Relaxed surfaces of Sn29La12Ni16Sb3Sr4 (Cmm2)

Miller indices refer to the conventional cell with roughly a = 9.1 Å, b = 9.0 Å, c = 36.3 Å. A slab's termination, or an adsorbate's site, needn't be the most stable one. Unless it was free, the lattice is the bulk crystal's, which may come from another functional.

A (001) slab (12 La, 16 Ni, 3 Sb, 29 Sn and 4 Sr atoms), relaxed in r2SCAN with the first 32 atoms held:
64
Lattice="6.4357 0 0 -0.0221 6.4356 0 0 0 50.5099" pbc="T T F"
Sb 4.824 1.606 6.652
Sb 1.589 4.83 6.652
Sr 1.607 1.612 7.43
Sr 4.807 4.823 7.43
Ni 4.817 1.613 9.1
Ni 1.596 4.823 9.1
Sn 0 0 10.262
Sn 3.218 0 10.299
Sn -0.011 3.218 10.299
Sn 3.207 3.218 10.29
Ni 1.596 1.601 11.544
Ni 4.818 4.834 11.544
La 4.821 1.609 12.859
La 1.593 4.826 12.859
Sn 1.605 1.611 14.021
Sn 4.808 4.825 14.021
Sn 3.218 0 15.741
Sn -0.011 3.218 15.741
La 0 0 16.894
La 3.207 3.218 16.889
Ni 3.218 0 18.223
Ni -0.011 3.218 18.223
Sn 1.604 1.609 19.434
Sn 4.81 4.826 19.434
Sn 4.821 1.609 19.454
Sn 1.593 4.826 19.454
Ni 0 0 20.663
Ni 3.207 3.218 20.665
La 3.218 0 22.006
La -0.011 3.218 22.006
Sn 0 0 23.145
Sn 3.207 3.218 23.146
Sn 4.821 1.609 24.862
Sn 1.592 4.827 24.862
La 1.603 1.609 26.001
La 4.81 4.827 26.001
Ni 4.821 1.609 27.344
Ni 1.593 4.826 27.344
Sn 0 0 28.553
Sn 3.218 0 28.57
Sn -0.011 3.218 28.57
Sn 3.207 3.218 28.554
Ni 1.603 1.609 29.785
Ni 4.811 4.827 29.785
La 4.822 1.608 31.123
La 1.592 4.827 31.123
Sn 1.602 1.608 32.263
Sn 4.811 4.828 32.263
Sn 3.218 0 33.987
Sn -0.011 3.218 33.987
La 0 0 35.097
La 3.207 3.218 35.119
Ni 3.218 0 36.456
Ni -0.011 3.218 36.456
Sn 1.597 1.603 37.667
Sn 4.828 1.602 37.692
Sn 1.585 4.834 37.692
Sn 4.816 4.833 37.667
Ni 3.207 3.218 38.834
Ni 0 0 38.881
Sr 3.218 0 40.449
Sr -0.011 3.218 40.449
Sn 0 0 41.319
Sb 3.207 3.218 41.317

A (001) slab with H added as an adsorbate (1 H, 12 La, 16 Ni, 3 Sb, 29 Sn and 4 Sr atoms), relaxed in r2SCAN with the first 32 atoms held:
65
Lattice="6.4357 0 0 -0.0221 6.4356 0 0 0 50.5099" pbc="T T F"
Sb 4.824 1.606 6.652
Sb 1.589 4.83 6.652
Sr 1.607 1.612 7.43
Sr 4.807 4.823 7.43
Ni 4.817 1.613 9.1
Ni 1.596 4.823 9.1
Sn 0 0 10.262
Sn 3.218 0 10.299
Sn -0.011 3.218 10.299
Sn 3.207 3.218 10.29
Ni 1.596 1.601 11.544
Ni 4.818 4.834 11.544
La 4.821 1.609 12.859
La 1.593 4.826 12.859
Sn 1.605 1.611 14.021
Sn 4.808 4.825 14.021
Sn 3.218 0 15.741
Sn -0.011 3.218 15.741
La 0 0 16.894
La 3.207 3.218 16.889
Ni 3.218 0 18.223
Ni -0.011 3.218 18.223
Sn 1.604 1.609 19.434
Sn 4.81 4.826 19.434
Sn 4.821 1.609 19.454
Sn 1.593 4.826 19.454
Ni 0 0 20.663
Ni 3.207 3.218 20.665
La 3.218 0 22.006
La -0.011 3.218 22.006
Sn 0 0 23.145
Sn 3.207 3.218 23.146
Sn 4.822 1.609 24.863
Sn 1.592 4.827 24.863
La 1.604 1.609 26.001
La 4.81 4.826 26.001
Ni 4.823 1.609 27.345
Ni 1.593 4.828 27.345
Sn 0 0 28.552
Sn 3.218 0 28.572
Sn -0.011 3.218 28.572
Sn 3.207 3.218 28.552
Ni 1.603 1.609 29.789
Ni 4.809 4.826 29.792
La 4.824 1.607 31.118
La 1.59 4.829 31.118
Sn 1.599 1.605 32.267
Sn 4.804 4.82 32.271
Sn 3.234 0.019 33.995
Sn 0.008 3.234 33.995
La 0.011 0.011 35.119
La 3.218 3.229 35.161
Ni 6.414 3.217 36.463
Ni 3.195 6.426 36.463
Sn 1.618 1.623 37.678
Sn 4.824 1.604 37.716
Sn 1.587 4.83 37.716
Sn 4.824 4.84 37.709
Ni 0.02 0.02 38.86
Ni 3.223 3.234 38.897
Sr 3.112 0.11 40.508
Sr 0.1 3.112 40.508
Sn 6.272 6.293 41.344
Sb 3.33 3.341 41.351
H 1.121 1.125 41.82

A (001) slab with H added as an adsorbate (1 H, 12 La, 16 Ni, 3 Sb, 29 Sn and 4 Sr atoms), relaxed in r2SCAN with the first 32 atoms held:
65
Lattice="6.4357 0 0 -0.0221 6.4356 0 0 0 50.5099" pbc="T T F"
Sb 4.824 1.606 6.652
Sb 1.589 4.83 6.652
Sr 1.607 1.612 7.43
Sr 4.807 4.823 7.43
Ni 4.817 1.613 9.1
Ni 1.596 4.823 9.1
Sn 0 0 10.262
Sn 3.218 0 10.299
Sn -0.011 3.218 10.299
Sn 3.207 3.218 10.29
Ni 1.596 1.601 11.544
Ni 4.818 4.834 11.544
La 4.821 1.609 12.859
La 1.593 4.826 12.859
Sn 1.605 1.611 14.021
Sn 4.808 4.825 14.021
Sn 3.218 0 15.741
Sn -0.011 3.218 15.741
La 0 0 16.894
La 3.207 3.218 16.889
Ni 3.218 0 18.223
Ni -0.011 3.218 18.223
Sn 1.604 1.609 19.434
Sn 4.81 4.826 19.434
Sn 4.821 1.609 19.454
Sn 1.593 4.826 19.454
Ni 0 0 20.663
Ni 3.207 3.218 20.665
La 3.218 0 22.006
La -0.011 3.218 22.006
Sn 0 0 23.145
Sn 3.207 3.218 23.146
Sn 4.828 1.616 24.863
Sn 1.598 4.833 24.863
La 1.608 1.613 26
La 4.814 4.831 26.001
Ni 4.822 1.611 27.346
Ni 1.594 4.828 27.345
Sn 0.003 0.003 28.553
Sn 3.219 0.002 28.574
Sn -0.009 3.22 28.574
Sn 3.21 3.221 28.554
Ni 1.606 1.612 29.793
Ni 4.813 4.83 29.794
La 4.822 1.607 31.12
La 1.592 4.827 31.118
Sn 1.6 1.605 32.271
Sn 4.807 4.823 32.273
Sn 3.219 0.003 33.993
Sn 6.423 3.216 33.993
La 3.203 3.222 35.147
La -0.021 6.433 35.139
Ni 0.005 3.237 36.461
Ni 3.193 6.431 36.461
Sn 1.598 1.604 37.671
Sn 4.824 1.619 37.683
Sn 4.822 4.838 37.678
Sn 1.601 4.831 37.751
Ni 6.427 0.017 38.912
Ni 3.218 3.207 38.862
Sr 3.29 0.087 40.432
Sr 6.362 3.166 40.431
Sn 0.054 6.383 41.341
Sb 3.126 3.324 41.365
H 4.38 2.076 41.792

A (001) slab with H added as an adsorbate (1 H, 12 La, 16 Ni, 3 Sb, 29 Sn and 4 Sr atoms), relaxed in r2SCAN with the first 32 atoms held:
65
Lattice="6.4357 0 0 -0.0221 6.4356 0 0 0 50.5099" pbc="T T F"
Sb 4.824 1.606 6.652
Sb 1.589 4.83 6.652
Sr 1.607 1.612 7.43
Sr 4.807 4.823 7.43
Ni 4.817 1.613 9.1
Ni 1.596 4.823 9.1
Sn 0 0 10.262
Sn 3.218 0 10.299
Sn -0.011 3.218 10.299
Sn 3.207 3.218 10.29
Ni 1.596 1.601 11.544
Ni 4.818 4.834 11.544
La 4.821 1.609 12.859
La 1.593 4.826 12.859
Sn 1.605 1.611 14.021
Sn 4.808 4.825 14.021
Sn 3.218 0 15.741
Sn -0.011 3.218 15.741
La 0 0 16.894
La 3.207 3.218 16.889
Ni 3.218 0 18.223
Ni -0.011 3.218 18.223
Sn 1.604 1.609 19.434
Sn 4.81 4.826 19.434
Sn 4.821 1.609 19.454
Sn 1.593 4.826 19.454
Ni 0 0 20.663
Ni 3.207 3.218 20.665
La 3.218 0 22.006
La -0.011 3.218 22.006
Sn 0 0 23.145
Sn 3.207 3.218 23.146
Sn 4.821 1.609 24.864
Sn 1.592 4.827 24.864
La 1.603 1.609 26.002
La 4.81 4.827 26.002
Ni 4.822 1.608 27.345
Ni 1.591 4.828 27.345
Sn 3.207 3.218 28.55
Sn 0 0 28.555
Sn 3.218 0 28.575
Sn -0.011 3.218 28.575
Ni 1.604 1.61 29.789
Ni 4.809 4.826 29.789
La 4.821 1.609 31.121
La 1.593 4.826 31.121
Sn 1.599 1.605 32.27
Sn 4.814 4.831 32.27
Sn 3.218 0 33.994
Sn -0.011 3.218 33.994
La 0 0 35.114
La 3.207 3.218 35.182
Ni 3.218 0 36.469
Ni -0.011 3.218 36.469
Sn 1.581 1.586 37.712
Sn 4.841 1.589 37.747
Sn 1.573 4.846 37.747
Sn 4.833 4.85 37.712
Ni 3.207 3.218 38.848
Ni 0 0 39.093
Sr 3.218 0 40.442
Sr -0.011 3.218 40.442
Sb 3.207 3.218 41.338
Sn 0 0 41.53
H 0 0 43.257

A (001) slab with CO added as an adsorbate (1 C, 12 La, 16 Ni, 1 O, 3 Sb, 29 Sn and 4 Sr atoms), relaxed in r2SCAN with the first 32 atoms held:
66
Lattice="6.4357 0 0 -0.0221 6.4356 0 0 0 50.5099" pbc="T T F"
Sn 0 0 6.649
Sb 3.207 3.218 6.647
Sr 3.218 0 7.519
Sr -0.011 3.218 7.519
Ni 0 0 9.088
Ni 3.207 3.218 9.132
Sn 1.597 1.602 10.302
Sn 4.825 1.605 10.274
Sn 1.588 4.831 10.274
Sn 4.817 4.834 10.302
Ni 3.218 0 11.544
Ni -0.011 3.218 11.544
La 0 0 12.867
La 3.207 3.218 12.859
Sn 3.218 0 14.019
Sn -0.011 3.218 14.019
Sn 1.604 1.609 15.74
Sn 4.81 4.826 15.74
La 4.821 1.609 16.891
La 1.592 4.827 16.891
Ni 1.603 1.608 18.222
Ni 4.811 4.827 18.222
Sn 3.218 0 19.434
Sn -0.011 3.218 19.434
Sn 0 0 19.455
Sn 3.207 3.218 19.453
Ni 4.821 1.609 20.665
Ni 1.593 4.826 20.665
La 1.603 1.609 22.006
La 4.81 4.827 22.006
Sn 4.821 1.609 23.146
Sn 1.592 4.827 23.146
Sn 0.001 0.001 24.865
Sn 3.207 3.218 24.865
La 3.219 0 26
La -0.011 3.219 26
Ni 3.207 3.218 27.347
Ni 6.413 6.435 27.347
Sn 1.603 1.609 28.575
Sn 4.821 1.609 28.555
Sn 1.592 4.827 28.555
Sn 4.81 4.826 28.576
Ni 3.218 0 29.794
Ni -0.011 3.218 29.794
La 3.207 3.218 31.124
La 6.413 6.435 31.124
Sn 3.216 0.001 32.273
Sn -0.01 3.216 32.273
Sn 1.603 1.608 34.005
Sn 4.809 4.826 33.994
La 4.82 1.607 35.144
La 1.591 4.825 35.144
Ni 1.6 1.606 36.474
Ni 4.807 4.823 36.459
Sn 3.207 3.218 37.719
Sn 6.419 3.218 37.681
Sn 3.196 6.43 37.681
Sn 6.407 6.429 37.718
Ni 4.818 1.605 38.885
Ni 1.589 4.824 38.885
Sr 1.599 1.605 40.561
Sr 4.806 4.822 40.57
Sb 4.816 1.604 41.327
Sb 1.587 4.822 41.327
C 4.798 4.814 43.313
O 4.792 4.809 44.442
